Relaxed point defects in Al7Te8Sb2 (P1)

Each is one defect in a periodic cell, named by the atoms that it adds and removes. Nearby atoms may have rearranged, and its site needn't be the most stable one. Unless it was free, the lattice is the bulk crystal's, which may come from another functional.

One interstitial Al atom (Al29Sb8Te32, charge +2, atomic moments summing to 0.4 μB), loosely relaxed in r2SCAN+rVV10:
69
Lattice="0.0763 10.3131 10.2483 10.2985 -10.296 0.0413 10.3619 0.0866 -10.3119" pbc="T T T"
Al 18.342 -6.831 -8.657
Te 9.836 2.052 -7.387
Te 14.001 -6.799 -6.845
Te 17.87 -5.038 -6.794
Al 12.125 -2.402 -6.664
Te 9.691 -1.553 -5.848
Sb 13.873 -3.338 -4.943
Te 12.214 0.934 -4.316
Te 11.027 4.841 -4.158
Te 11.06 -5.512 -4.127
Al 20.101 -3.194 -3.858
Al 9.812 -3.261 -3.82
Al 6.384 -0.806 -3.458
Te 17.492 -3.114 -3.421
Al 16.874 -0.494 -3.411
Te 7.228 -3.376 -3.332
Al 13.041 -1.444 -3.327
Sb 15.412 -6.451 -2.981
Te 8.412 0.791 -2.766
Al 13.82 1.712 -2.379
Al 13.857 -8.511 -2.308
Te 11.107 -2.362 -1.706
Te 4.525 -0.61 -1.571
Te 14.917 -0.573 -1.606
Al 6.991 2.698 -1.565
Al 17.268 -3.912 -0.862
Sb 14.72 -4.673 -0.817
Al 6.958 -4.04 -0.794
Al 9.459 -0.5 -0.666
Te 8.834 4.479 -0.732
Te 8.86 -5.901 -0.624
Al 20.064 -0.629 -0.485
Te 12.287 2.772 -0.524
Te 12.313 -7.661 -0.337
Te 7.545 -1.898 0.702
Te 7.731 8.387 0.717
Te 6.223 1.754 0.829
Al 4.243 3.548 0.829
Al 14.486 3.594 0.762
Al 10.956 0.918 0.88
Te 16.503 1.821 0.866
Al 0.88 0.694 1.007
Al 8.003 3.543 1.595
Te 11.306 6.097 1.783
Te 11.287 -4.285 1.858
Te 12.996 -0.449 1.865
Te 2.902 -0.673 2.082
Al 8.969 -3.174 2.482
Al 8.954 6.997 2.627
Te 9.861 2.231 2.947
Te 6.945 5.312 3.222
Te 3.535 3.541 3.425
Al 12.163 -2.355 3.502
Al 11.511 4.211 3.621
Al 10.187 -5.823 3.781
Al 13.943 0.869 4.009
Al 3.684 0.926 4.056
Sb 5.664 9.454 4.267
Te 9.771 -1.544 4.419
Sb 6.272 0.621 4.514
Al 5.818 3.262 4.811
Sb 3.857 7.324 5.104
Te 12.214 1.002 6.051
Al 2.759 8.921 6.917
Sb 5.198 3.61 7.432
Te 8.663 0.705 7.806
Te 0.899 7.786 8.474
Al 7.18 2.571 8.862
Sb 4.452 5.601 9.371

One interstitial Al atom (Al29Sb8Te32, charge -2, atomic moments summing to 0.3 μB), relaxed in r2SCAN+rVV10:
69
Lattice="0.0763 10.3131 10.2483 10.2985 -10.296 0.0413 10.3619 0.0866 -10.3119" pbc="T T T"
Al 18.297 -6.622 -8.549
Te 9.857 2.224 -7.377
Te 17.501 -4.854 -6.891
Te 13.923 -6.812 -6.822
Al 12.083 -2.222 -6.771
Te 9.692 -1.508 -5.808
Sb 14.112 -2.899 -5.188
Te 11.114 -5.463 -4.163
Te 12.155 1.033 -4.213
Te 10.965 4.847 -4.183
Al 9.714 -3.314 -3.804
Al 16.764 -0.766 -3.481
Al 5.95 0.473 -3.523
Sb 15.696 -7.107 -3.427
Te 7.224 -3.261 -3.278
Te 17.54 -3.311 -3.31
Al 13.032 -1.343 -3.327
Te 8.482 0.798 -2.627
Al 13.771 -8.492 -2.299
Al 13.894 1.837 -2.338
Te 11.168 -2.423 -1.761
Te 14.893 -0.545 -1.59
Te 4.446 -0.544 -1.504
Al 7.043 2.699 -1.489
Al 6.972 -4.026 -0.831
Al 17.285 -3.902 -0.755
Al 19.943 -0.389 -0.692
Te 8.851 4.511 -0.665
Te 8.793 -5.955 -0.622
Sb 14.751 -4.485 -0.577
Al 9.514 -0.611 -0.642
Te 12.307 -7.391 -0.416
Te 12.294 2.749 -0.446
Te 7.673 -1.959 0.722
Te 17.99 -1.751 0.704
Al 0.654 0.997 0.809
Al 14.522 3.579 0.813
Al 10.912 0.888 0.912
Te 6.176 1.842 0.921
Al 4.199 3.656 0.866
Te 16.567 1.858 0.962
Al 7.95 3.652 1.658
Al 15.411 -3.346 1.772
Te 11.301 6.17 1.786
Te 11.272 -4.234 1.868
Te 2.607 -0.434 1.91
Te 12.998 -0.381 1.873
Al 8.931 7.167 2.546
Al 8.941 -3.214 2.706
Al 13.247 -2.779 3.025
Te 9.783 2.261 2.958
Te 7.031 5.488 3.282
Te 3.643 3.481 3.5
Al 11.455 4.243 3.606
Al 1.058 4.194 3.664
Al 13.893 0.829 4.048
Al 3.537 0.851 4.072
Sb 5.565 -0.847 4.318
Te 9.687 -1.471 4.45
Sb 5.613 9.434 4.47
Sb 3.847 7.332 5.437
Te 12.108 1.019 6.06
Al 9.756 -3.213 6.346
Al 2.652 9.008 7.02
Sb 5.128 3.791 7.342
Te 8.377 0.782 7.569
Te 0.769 7.885 8.497
Al 6.976 2.636 8.847
Sb 4.467 5.589 9.49

One interstitial Al atom (Al29Sb8Te32, charge -4, atomic moments summing to 0.4 μB), loosely relaxed in r2SCAN+rVV10:
69
Lattice="0.0763 10.3131 10.2483 10.2985 -10.296 0.0413 10.3619 0.0866 -10.3119" pbc="T T T"
Al 18.283 -6.641 -8.51
Te 9.872 2.186 -7.421
Te 13.857 -6.783 -6.837
Te 17.528 -4.872 -6.833
Al 12.105 -2.27 -6.731
Te 9.729 -1.551 -5.745
Sb 14.145 -2.942 -5.137
Te 10.987 -5.568 -4.188
Te 12.101 0.896 -4.105
Te 10.847 4.816 -4.136
Al 9.721 -3.352 -3.765
Sb 15.85 -7.399 -3.726
Al 16.747 -0.728 -3.44
Al 6.2 0.266 -3.395
Te 7.225 -3.262 -3.229
Te 17.558 -3.21 -3.152
Al 13.046 -1.451 -3.23
Te 8.554 0.858 -2.454
Al 13.87 -8.5 -2.384
Al 13.851 1.815 -2.308
Te 11.203 -2.581 -1.691
Te 4.441 -0.602 -1.533
Te 14.887 -0.547 -1.522
Al 6.258 3.637 -1.372
Sb 14.679 -4.719 -1.301
Al 6.961 -4.021 -0.781
Al 9.561 -0.681 -0.675
Al 20.109 -0.293 -0.746
Te 8.672 4.677 -0.677
Te 8.776 -5.962 -0.584
Te 12.474 -7.293 -0.457
Al 17.095 -3.64 -0.518
Te 12.215 2.765 -0.467
Al 0.787 1.095 0.744
Te 7.708 -1.971 0.764
Te 18.29 -1.498 0.755
Te 6.031 2.019 0.829
Al 14.435 3.591 0.801
Al 10.938 0.811 0.891
Te 16.507 1.895 0.981
Al 4.184 4.002 1.012
Al 5.104 6.405 1.388
Al 7.909 3.665 1.603
Te 11.333 6.148 1.789
Te 11.305 -4.291 1.928
Te 2.601 -0.472 1.943
Te 13.057 -0.325 1.926
Al 8.986 7.197 2.525
Al 8.976 -3.245 2.73
Al 13.478 -2.834 2.738
Te 9.734 2.216 2.873
Te 7.131 5.511 3.302
Al 11.373 4.196 3.576
Te 3.574 3.339 3.674
Al 1.062 4.139 3.747
Al 13.94 0.869 4.115
Al 3.455 0.771 4.16
Sb 5.543 -0.847 4.366
Te 9.694 -1.489 4.465
Sb 5.683 9.483 4.482
Sb 3.922 7.323 5.24
Te 12.101 0.98 6.069
Al 9.735 -3.201 6.394
Al 2.723 8.95 6.904
Sb 5.1 3.773 7.354
Te 8.372 0.83 7.569
Te 0.844 7.903 8.469
Al 6.954 2.647 8.876
Sb 4.449 5.593 9.488

One interstitial Sb atom (Al28Sb9Te32, charge +1), loosely relaxed in r2SCAN+rVV10:
69
Lattice="0.0763 10.3131 10.2483 10.2985 -10.296 0.0413 10.3619 0.0866 -10.3119" pbc="T T T"
Al 18.245 -6.633 -8.53
Te 9.788 2.197 -7.354
Te 17.361 -4.864 -6.901
Te 13.954 -6.707 -6.739
Al 12.193 -2.244 -6.728
Sb 6.165 -0.073 -5.973
Te 9.795 -1.463 -5.79
Sb 14.172 -2.881 -5.083
Te 12.161 1.05 -4.162
Te 10.68 4.674 -4.17
Te 10.98 -5.486 -4.085
Al 9.766 -3.236 -3.812
Al 20.049 -3.243 -3.829
Al 6.471 -0.699 -3.392
Al 16.709 -0.673 -3.351
Te 7.174 -3.26 -3.271
Al 13.038 -1.315 -3.259
Te 17.49 -3.229 -3.229
Sb 15.415 -6.401 -2.843
Te 8.458 0.881 -2.56
Al 13.873 1.873 -2.283
Al 13.851 -8.478 -2.241
Te 11.125 -2.374 -1.712
Te 4.56 -0.575 -1.554
Te 14.839 -0.5 -1.464
Al 6.971 2.742 -1.383
Sb 14.706 -4.609 -0.679
Al 6.908 -3.97 -0.704
Al 17.273 -3.903 -0.691
Al 19.96 -0.425 -0.722
Te 8.76 -5.876 -0.587
Al 9.55 -0.529 -0.562
Te 8.845 4.511 -0.581
Te 12.235 -7.544 -0.387
Te 12.309 2.784 -0.356
Te 18.108 -1.784 0.713
Te 7.629 -1.858 0.758
Al 0.619 0.888 0.914
Te 16.53 1.882 0.91
Al 4.094 3.588 0.913
Al 14.532 3.651 0.876
Al 10.961 0.958 0.999
Te 6.148 1.863 1.041
Al 7.925 3.688 1.733
Te 11.394 6.169 1.819
Te 11.189 -4.248 1.879
Te 2.66 -0.443 1.947
Te 12.986 -0.467 2.122
Al 8.8 -3.301 2.64
Al 9.071 7.184 2.574
Te 9.796 2.288 3.048
Sb 5.132 7.795 3.213
Te 3.584 3.497 3.536
Te 7.28 5.516 3.553
Al 11.984 -2.424 3.656
Al 0.981 4.143 3.693
Al 11.46 4.283 3.684
Al 3.538 0.869 4.119
Al 14.064 0.991 4.098
Sb 5.585 -0.801 4.426
Te 9.62 -1.571 4.499
Sb 3.429 6.86 5.352
Te 12.283 0.982 6.065
Al 2.806 8.908 6.947
Sb 5.096 3.826 7.359
Te 8.401 0.819 7.592
Te 0.847 7.874 8.459
Al 6.975 2.695 8.835
Sb 4.42 5.633 9.507

One interstitial Sb atom (Al28Sb9Te32, charge +3), loosely relaxed in r2SCAN+rVV10:
69
Lattice="0.0763 10.3131 10.2483 10.2985 -10.296 0.0413 10.3619 0.0866 -10.3119" pbc="T T T"
Al 18.339 -6.858 -8.62
Te 9.854 2.04 -7.364
Te 14.02 -6.815 -6.815
Te 17.87 -5.052 -6.77
Al 12.086 -2.371 -6.719
Te 9.684 -1.522 -5.894
Sb 13.651 -3.485 -4.849
Te 12.169 0.875 -4.265
Te 11.378 -5.23 -4.204
Te 11.07 4.859 -4.181
Al 20.111 -3.192 -3.874
Al 9.738 -3.15 -3.807
Al 6.377 -0.837 -3.462
Te 7.181 -3.461 -3.368
Te 17.502 -3.166 -3.423
Al 16.864 -0.584 -3.37
Al 12.942 -1.483 -3.208
Sb 15.443 -6.451 -2.966
Te 8.42 0.748 -2.76
Al 13.896 -8.504 -2.264
Al 13.705 1.568 -2.239
Te 11.01 -2.371 -1.623
Te 14.891 -0.695 -1.552
Te 4.542 -0.622 -1.554
Al 7.05 2.712 -1.585
Sb 14.802 -4.667 -0.783
Al 6.927 -4.067 -0.8
Al 17.352 -3.901 -0.828
Te 8.928 4.487 -0.845
Te 8.824 -5.93 -0.608
Al 9.378 -0.472 -0.583
Al 20.141 -0.489 -0.636
Te 12.229 2.72 -0.428
Te 12.417 -7.603 -0.255
Te 18.145 -1.746 0.58
Te 7.498 -1.945 0.731
Te 6.348 1.793 0.838
Al 14.476 3.558 0.797
Te 16.493 1.78 0.948
Al 4.377 3.573 0.884
Al 0.897 0.75 0.984
Al 10.882 0.91 1.011
Al 8.064 3.699 1.522
Te 11.381 6.133 1.709
Te 11.309 -4.318 1.878
Te 12.961 -0.446 1.912
Te 2.904 -0.643 2.086
Al 9.012 7.141 2.421
Al 8.981 -3.197 2.49
Te 6.973 5.642 2.838
Te 9.771 2.313 3.041
Al 12.161 -2.38 3.529
Te 3.715 3.525 3.536
Al 11.543 4.21 3.508
Al 10.173 -5.831 3.791
Al 3.648 0.888 4.116
Al 13.942 0.852 4.052
Sb 5.678 9.445 4.254
Te 9.767 -1.539 4.41
Sb 6.177 0.357 4.519
Sb 6.202 3.237 5.005
Sb 3.873 7.319 5.109
Te 12.226 1.027 6.098
Al 2.785 8.927 6.912
Sb 5.047 3.457 7.635
Te 8.62 0.78 7.67
Te 0.909 7.826 8.443
Al 7.152 2.514 8.945
Sb 4.403 5.595 9.427

One interstitial Sb atom (Al28Sb9Te32, charge -1), loosely relaxed in r2SCAN+rVV10:
69
Lattice="0.0763 10.3131 10.2483 10.2985 -10.296 0.0413 10.3619 0.0866 -10.3119" pbc="T T T"
Al 18.329 -6.666 -8.466
Te 9.891 2.174 -7.331
Te 17.528 -4.875 -6.82
Te 13.91 -6.797 -6.687
Al 12.208 -2.338 -6.704
Te 9.823 -1.512 -5.78
Sb 14.272 -2.94 -5.129
Te 12.233 0.946 -4.113
Te 11.103 4.797 -4.103
Al 9.745 -3.313 -3.855
Al 20.178 -3.245 -3.787
Al 16.822 -0.786 -3.359
Al 13.14 -1.432 -3.264
Sb 15.682 -6.82 -3.215
Te 17.648 -3.288 -3.154
Al 6.416 -0.717 -3.241
Te 7.222 -3.261 -3.107
Te 8.518 0.766 -2.565
Al 13.974 1.806 -2.28
Al 13.905 -8.527 -2.214
Te 11.236 -2.623 -1.796
Te 14.932 -0.592 -1.476
Sb 14.663 -4.87 -1.419
Te 4.531 -0.599 -1.377
Al 7.059 2.683 -1.383
Al 9.706 -0.7 -0.667
Al 6.977 -4.021 -0.579
Al 20.033 -0.457 -0.638
Te 8.831 -5.928 -0.525
Al 17.035 -3.956 -0.493
Te 8.76 4.551 -0.543
Te 12.364 2.741 -0.411
Te 12.359 -7.492 -0.343
Te 7.906 8.503 0.714
Te 7.802 -1.898 0.813
Al 4.308 3.939 0.846
Al 11.142 0.77 0.863
Al 0.733 0.918 0.878
Al 14.538 3.586 0.926
Te 16.577 1.85 1.037
Te 6.124 1.929 0.993
Al 8.009 3.605 1.819
Te 11.431 6.101 1.817
Te 5.397 6.213 1.904
Te 11.383 -4.267 1.952
Te 2.668 -0.53 1.99
Te 13.162 -0.482 2.019
Al 9.028 7.05 2.628
Al 8.99 -3.33 2.701
Te 9.901 2.031 2.856
Te 3.657 3.372 3.55
Al 12.253 -2.363 3.635
Al 11.396 4.116 3.561
Al 1.131 4.093 3.739
Sb 7.365 5.287 3.772
Al 3.573 0.8 4.128
Al 13.975 0.884 4.19
Sb 5.657 -0.831 4.423
Te 9.832 -1.593 4.52
Sb 5.737 9.524 4.469
Sb 3.94 7.358 5.268
Te 10.233 4.516 5.828
Te 12.204 0.981 6.181
Al 2.808 8.928 7.065
Sb 5.19 3.794 7.422
Te 8.441 0.77 7.663
Te 0.91 7.842 8.562
Al 7.029 2.633 8.93
Sb 4.479 5.585 9.587

One interstitial Sb atom (Al28Sb9Te32, charge -3), loosely relaxed in r2SCAN+rVV10:
69
Lattice="0.0763 10.3131 10.2483 10.2985 -10.296 0.0413 10.3619 0.0866 -10.3119" pbc="T T T"
Al 18.27 -6.677 -8.509
Te 9.872 2.173 -7.402
Te 13.858 -6.819 -6.864
Te 17.481 -4.927 -6.814
Al 12.164 -2.292 -6.748
Te 9.807 -1.552 -5.745
Sb 14.203 -2.934 -5.152
Te 11.17 -5.541 -4.157
Te 12.15 0.917 -4.158
Te 10.981 4.802 -4.116
Al 9.744 -3.404 -3.806
Al 20.133 -3.195 -3.829
Sb 15.804 -7.34 -3.715
Al 6.187 0.313 -3.462
Al 16.752 -0.749 -3.403
Al 13.055 -1.449 -3.265
Te 7.242 -3.226 -3.235
Te 17.601 -3.235 -3.154
Te 8.53 0.903 -2.481
Al 13.868 -8.506 -2.367
Al 13.89 1.805 -2.344
Te 11.204 -2.568 -1.727
Te 4.522 -0.574 -1.519
Te 14.879 -0.563 -1.521
Sb 14.706 -4.753 -1.386
Al 6.352 3.562 -1.364
Al 6.963 -4.023 -0.804
Al 9.562 -0.667 -0.723
Al 20.079 -0.365 -0.706
Te 8.782 -5.963 -0.57
Te 8.722 4.653 -0.622
Al 17.113 -3.77 -0.472
Te 12.263 2.731 -0.487
Te 12.459 -7.33 -0.419
Te 7.696 -1.964 0.744
Te 7.968 8.663 0.747
Al 10.962 0.803 0.849
Al 0.785 1.044 0.774
Al 14.462 3.572 0.786
Te 6.084 2.043 0.879
Te 16.517 1.85 0.96
Al 4.255 3.978 0.971
Sb 15.171 -3.782 1.383
Al 7.966 3.696 1.706
Te 11.424 6.127 1.776
Te 11.286 -4.3 1.919
Te 2.656 -0.478 1.932
Te 13.008 -0.447 1.926
Al 8.891 -3.357 2.641
Al 9.067 7.118 2.586
Te 9.803 2.147 2.856
Al 12.226 -2.378 3.534
Te 3.608 3.378 3.619
Al 11.358 4.183 3.588
Al 1.073 4.104 3.739
Te 7.565 5.331 3.661
Al 3.523 0.794 4.122
Al 13.935 0.871 4.066
Te 9.781 -1.605 4.432
Sb 5.609 -0.831 4.386
Sb 5.682 9.504 4.408
Sb 3.917 7.318 5.165
Te 12.137 0.925 6.072
Al 2.828 8.918 6.959
Sb 5.146 3.759 7.331
Te 8.402 0.782 7.591
Te 0.9 7.888 8.494
Al 6.981 2.626 8.865
Sb 4.463 5.57 9.464

One interstitial Sb atom (Al28Sb9Te32, charge +4, atomic moments summing to 0.5 μB), loosely relaxed in r2SCAN+rVV10:
69
Lattice="0.0763 10.3131 10.2483 10.2985 -10.296 0.0413 10.3619 0.0866 -10.3119" pbc="T T T"
Al 18.353 -6.851 -8.627
Te 9.851 2.038 -7.356
Te 14.038 -6.819 -6.828
Te 17.866 -5.05 -6.778
Al 12.097 -2.375 -6.707
Te 9.693 -1.512 -5.874
Sb 13.663 -3.494 -4.843
Te 12.177 0.876 -4.279
Te 11.388 -5.232 -4.194
Te 11.045 4.845 -4.165
Al 20.118 -3.189 -3.878
Al 9.758 -3.146 -3.786
Te 17.495 -3.148 -3.453
Al 6.377 -0.829 -3.467
Te 7.198 -3.446 -3.36
Al 16.889 -0.558 -3.359
Al 12.951 -1.486 -3.209
Sb 15.436 -6.44 -2.951
Te 8.419 0.761 -2.767
Al 13.892 -8.51 -2.279
Al 13.715 1.592 -2.275
Te 11.028 -2.359 -1.61
Te 14.903 -0.661 -1.568
Te 4.544 -0.619 -1.558
Al 7.042 2.706 -1.582
Al 17.332 -3.898 -0.877
Sb 14.778 -4.65 -0.778
Al 6.951 -4.05 -0.792
Te 8.908 4.495 -0.814
Te 8.857 -5.907 -0.606
Al 20.131 -0.553 -0.567
Al 9.382 -0.46 -0.593
Te 12.249 2.746 -0.454
Te 12.386 -7.628 -0.28
Te 18.09 -1.808 0.644
Te 7.507 -1.925 0.734
Te 6.31 1.782 0.842
Al 4.335 3.559 0.844
Al 14.488 3.568 0.787
Te 16.509 1.791 0.91
Al 0.896 0.732 1.008
Al 10.903 0.917 0.983
Al 8.056 3.644 1.526
Te 11.372 6.129 1.723
Te 11.304 -4.319 1.878
Te 12.97 -0.449 1.891
Te 2.931 -0.666 2.08
Al 8.98 -3.194 2.491
Al 9.028 7.121 2.49
Te 6.957 5.57 2.95
Te 9.793 2.304 3.035
Al 12.163 -2.375 3.515
Te 3.589 3.527 3.488
Al 11.562 4.205 3.519
Al 10.162 -5.828 3.799
Al 13.95 0.842 4.032
Al 3.636 0.89 4.092
Sb 5.679 9.428 4.251
Te 9.772 -1.536 4.409
Sb 6.212 0.396 4.499
Sb 6.032 3.27 4.941
Sb 3.86 7.319 5.113
Te 12.233 1.026 6.077
Al 2.778 8.93 6.919
Sb 5.101 3.495 7.648
Te 8.664 0.742 7.712
Te 0.908 7.806 8.455
Al 7.221 2.527 8.935
Sb 4.422 5.627 9.42

One interstitial Sb atom (Al28Sb9Te32, charge -2, atomic moments summing to 0.5 μB), relaxed in r2SCAN+rVV10:
69
Lattice="0.0763 10.3131 10.2483 10.2985 -10.296 0.0413 10.3619 0.0866 -10.3119" pbc="T T T"
Al 18.27 -6.669 -8.522
Te 9.857 2.171 -7.398
Te 13.901 -6.82 -6.853
Te 17.494 -4.921 -6.819
Al 12.157 -2.283 -6.746
Te 9.787 -1.54 -5.76
Sb 14.187 -2.943 -5.147
Te 11.068 -5.553 -4.171
Te 12.148 0.926 -4.158
Te 10.986 4.803 -4.117
Al 9.731 -3.365 -3.797
Al 20.142 -3.196 -3.846
Sb 15.782 -7.305 -3.672
Al 6.17 0.309 -3.463
Al 16.753 -0.738 -3.41
Te 7.225 -3.229 -3.261
Al 13.05 -1.438 -3.268
Te 17.601 -3.236 -3.194
Te 8.507 0.933 -2.484
Al 13.866 -8.522 -2.341
Al 13.891 1.805 -2.337
Te 11.19 -2.539 -1.724
Te 4.525 -0.587 -1.51
Te 14.884 -0.57 -1.522
Sb 14.824 -4.807 -1.267
Al 6.448 3.461 -1.34
Al 6.956 -4.02 -0.822
Al 9.541 -0.64 -0.718
Al 20.083 -0.35 -0.741
Te 8.784 -5.949 -0.579
Te 8.763 4.646 -0.634
Al 17.189 -3.732 -0.542
Te 12.27 2.729 -0.473
Te 12.441 -7.356 -0.399
Te 7.684 -1.956 0.731
Te 7.96 8.684 0.716
Al 0.768 1.027 0.794
Al 14.48 3.581 0.782
Al 10.962 0.809 0.853
Te 6.096 2.002 0.91
Te 16.521 1.852 0.953
Al 4.226 3.92 1.002
Sb 5.006 6.474 1.504
Al 8.008 3.642 1.67
Te 11.406 6.124 1.784
Te 11.296 -4.292 1.924
Te 2.657 -0.481 1.927
Te 13.006 -0.47 1.922
Al 8.889 -3.342 2.624
Al 9.068 7.153 2.559
Te 9.822 2.162 2.891
Te 7.379 5.397 3.489
Al 12.199 -2.369 3.564
Te 3.592 3.376 3.623
Al 11.42 4.182 3.592
Al 1.051 4.104 3.736
Al 3.52 0.782 4.123
Al 13.936 0.862 4.056
Te 9.76 -1.589 4.43
Sb 5.6 -0.852 4.381
Sb 5.677 9.5 4.407
Sb 3.901 7.321 5.179
Te 12.15 0.931 6.076
Al 2.823 8.92 6.973
Sb 5.14 3.76 7.33
Te 8.402 0.797 7.57
Te 0.891 7.884 8.491
Al 6.985 2.637 8.859
Sb 4.456 5.578 9.453

One interstitial Sb atom (Al28Sb9Te32, charge -4, atomic moments summing to 0.3 μB), loosely relaxed in r2SCAN+rVV10:
69
Lattice="0.0763 10.3131 10.2483 10.2985 -10.296 0.0413 10.3619 0.0866 -10.3119" pbc="T T T"
Al 18.286 -6.686 -8.52
Te 9.868 2.143 -7.417
Te 13.866 -6.802 -6.865
Te 17.502 -4.929 -6.829
Al 12.169 -2.297 -6.747
Te 9.813 -1.549 -5.75
Sb 14.209 -2.946 -5.152
Te 11.188 -5.523 -4.175
Te 10.969 4.81 -4.15
Te 12.151 0.877 -4.124
Al 9.745 -3.394 -3.811
Sb 15.772 -7.335 -3.662
Al 16.779 -0.755 -3.409
Al 6.175 0.329 -3.427
Te 7.241 -3.235 -3.238
Te 17.616 -3.237 -3.209
Al 13.077 -1.483 -3.236
Te 8.541 0.876 -2.48
Al 13.833 -8.516 -2.332
Al 13.909 1.77 -2.333
Te 11.195 -2.581 -1.717
Te 4.502 -0.59 -1.507
Te 14.907 -0.591 -1.504
Sb 14.633 -4.668 -1.295
Al 6.254 3.666 -1.317
Al 6.972 -4.034 -0.809
Al 9.567 -0.674 -0.711
Al 20.1 -0.395 -0.693
Te 8.796 -5.969 -0.58
Te 8.669 4.698 -0.633
Al 17.047 -3.7 -0.474
Te 12.264 2.737 -0.505
Te 12.425 -7.381 -0.382
Te 7.699 -1.976 0.743
Te 7.974 8.689 0.74
Al 10.975 0.808 0.845
Al 0.763 0.982 0.772
Al 14.463 3.568 0.783
Te 6.056 2.068 0.879
Te 16.523 1.85 0.959
Al 4.2 3.995 1.025
Sb 15.181 -3.805 1.465
Al 7.932 3.727 1.681
Te 11.429 6.14 1.758
Te 11.329 -4.311 1.884
Te 2.669 -0.481 1.942
Te 13.051 -0.412 1.905
Al 8.932 -3.374 2.62
Al 9.075 7.143 2.559
Te 9.794 2.172 2.823
Al 12.272 -2.376 3.471
Al 11.355 4.198 3.569
Te 3.602 3.343 3.672
Al 1.072 4.086 3.713
Te 7.602 5.344 3.668
Al 3.511 0.771 4.146
Al 13.944 0.888 4.075
Te 9.823 -1.586 4.367
Sb 5.607 -0.834 4.39
Sb 5.692 9.523 4.434
Sb 3.916 7.337 5.16
Te 12.132 0.93 6.071
Al 9.76 -3.269 6.415
Al 2.81 8.919 6.96
Sb 5.164 3.726 7.332
Te 8.434 0.767 7.599
Te 0.877 7.858 8.46
Al 7.008 2.604 8.863
Sb 4.472 5.554 9.446

One interstitial Te atom (Al28Sb8Te33, charge +2), loosely relaxed in r2SCAN+rVV10:
69
Lattice="0.0763 10.3131 10.2483 10.2985 -10.296 0.0413 10.3619 0.0866 -10.3119" pbc="T T T"
Al 18.339 -6.706 -8.593
Te 9.921 2.179 -7.394
Te 13.954 -6.716 -6.77
Te 17.727 -5.012 -6.748
Al 12.144 -2.321 -6.664
Sb 16.169 -2.222 -5.978
Te 9.748 -1.452 -5.825
Sb 13.774 -3.329 -4.82
Te 10.964 4.89 -4.259
Te 10.821 -5.52 -4.163
Te 12.178 1.057 -4.17
Al 9.738 -3.205 -3.828
Te 17.412 -2.954 -3.483
Al 6.335 -0.749 -3.417
Te 7.165 -3.301 -3.325
Al 13.057 -1.307 -3.246
Al 16.886 -0.366 -3.124
Sb 15.428 -6.383 -2.912
Te 8.37 0.835 -2.709
Al 13.837 -8.458 -2.322
Al 13.874 1.918 -2.268
Te 11.098 -2.322 -1.74
Te 4.45 -0.563 -1.549
Te 14.863 -0.466 -1.47
Al 6.97 2.733 -1.493
Al 6.898 -3.96 -0.766
Sb 14.704 -4.61 -0.747
Te 8.807 4.54 -0.732
Te 8.801 -5.803 -0.581
Al 20.112 -0.552 -0.593
Al 9.475 -0.462 -0.638
Te 12.24 -7.624 -0.388
Te 12.271 2.88 -0.427
Al 6.84 6.105 0.209
Te 7.6 -1.871 0.742
Te 18.074 -1.711 0.698
Al 4.104 3.579 0.822
Al 14.51 3.68 0.844
Al 10.959 0.982 0.892
Te 6.17 1.845 0.915
Al 0.868 0.73 1.004
Te 16.525 1.905 0.96
Al 8.065 3.556 1.622
Te 11.318 -4.167 1.759
Te 11.365 6.203 1.767
Te 13.014 -0.348 1.878
Te 2.959 -0.528 2.176
Al 8.939 -3.281 2.543
Al 9.025 7.221 2.522
Te 9.854 2.251 2.992
Te 7.025 5.567 2.958
Al 12.174 -2.272 3.463
Te 3.608 3.655 3.462
Al 1.005 4.242 3.575
Al 11.46 4.29 3.618
Al 13.934 0.954 4.035
Al 3.542 1.12 4.177
Te 9.751 -1.457 4.315
Sb 5.665 9.555 4.293
Te 6.073 0.647 4.816
Sb 3.859 7.399 5.078
Te 12.184 1.049 6.049
Al 9.697 -3.223 6.258
Al 2.72 8.955 6.895
Sb 5.152 3.806 7.341
Te 8.646 0.918 7.821
Te 0.799 7.794 8.359
Al 7.022 2.747 8.899
Sb 4.421 5.644 9.447

One interstitial Te atom (Al28Sb8Te33, charge +4), loosely relaxed in r2SCAN+rVV10:
69
Lattice="0.0763 10.3131 10.2483 10.2985 -10.296 0.0413 10.3619 0.0866 -10.3119" pbc="T T T"
Al 18.355 -6.733 -8.671
Te 9.916 2.213 -7.379
Te 14.004 -6.688 -6.803
Al 11.972 -2.238 -6.803
Te 17.978 -5.067 -6.675
Sb 16.12 -2.764 -5.961
Te 9.654 -1.395 -5.832
Sb 13.406 -3.239 -4.785
Te 12.205 1.036 -4.21
Te 11.073 4.864 -4.213
Te 11.317 -5.192 -4.14
Al 9.728 -3.044 -3.741
Te 17.441 -3.067 -3.431
Al 6.351 -0.729 -3.414
Te 7.179 -3.324 -3.325
Al 16.882 -0.452 -3.227
Al 12.915 -1.241 -3.05
Sb 15.404 -6.353 -2.906
Te 8.386 0.85 -2.681
Al 13.847 -8.46 -2.324
Al 13.871 1.94 -2.281
Te 11.005 -2.259 -1.565
Te 4.473 -0.555 -1.54
Te 14.893 -0.461 -1.501
Al 6.982 2.779 -1.512
Al 6.885 -3.962 -0.76
Sb 14.68 -4.603 -0.723
Te 8.8 4.573 -0.71
Te 8.805 -5.8 -0.637
Al 20.043 -0.512 -0.642
Al 9.361 -0.362 -0.508
Te 12.246 -7.624 -0.398
Te 12.238 2.873 -0.435
Al 6.816 6.134 0.209
Te 18.023 -1.672 0.686
Te 7.564 -1.918 0.834
Al 4.106 3.561 0.833
Al 14.497 3.688 0.794
Te 6.191 1.847 0.886
Te 16.516 1.913 0.927
Al 0.792 0.764 0.963
Al 10.941 1.029 0.989
Al 8.041 3.59 1.64
Te 11.283 6.217 1.726
Te 11.428 -4.21 1.777
Te 13.025 -0.318 1.879
Te 2.899 -0.548 2.078
Al 9.091 -3.262 2.528
Al 8.934 7.245 2.518
Te 6.959 5.586 2.967
Te 9.817 2.317 3.102
Al 12.245 -2.272 3.465
Te 3.692 3.569 3.489
Al 11.525 4.292 3.535
Al 1.102 4.21 3.618
Al 13.95 0.966 4.049
Al 3.574 1.008 4.111
Te 9.819 -1.477 4.342
Sb 5.689 9.571 4.294
Te 6.062 0.185 4.586
Sb 3.898 7.414 5.106
Te 12.189 1.078 6.05
Al 9.765 -3.277 6.259
Al 2.727 8.972 6.909
Sb 5.121 3.845 7.315
Te 8.585 0.911 7.729
Te 0.785 7.823 8.373
Al 6.994 2.751 8.847
Sb 4.397 5.674 9.432
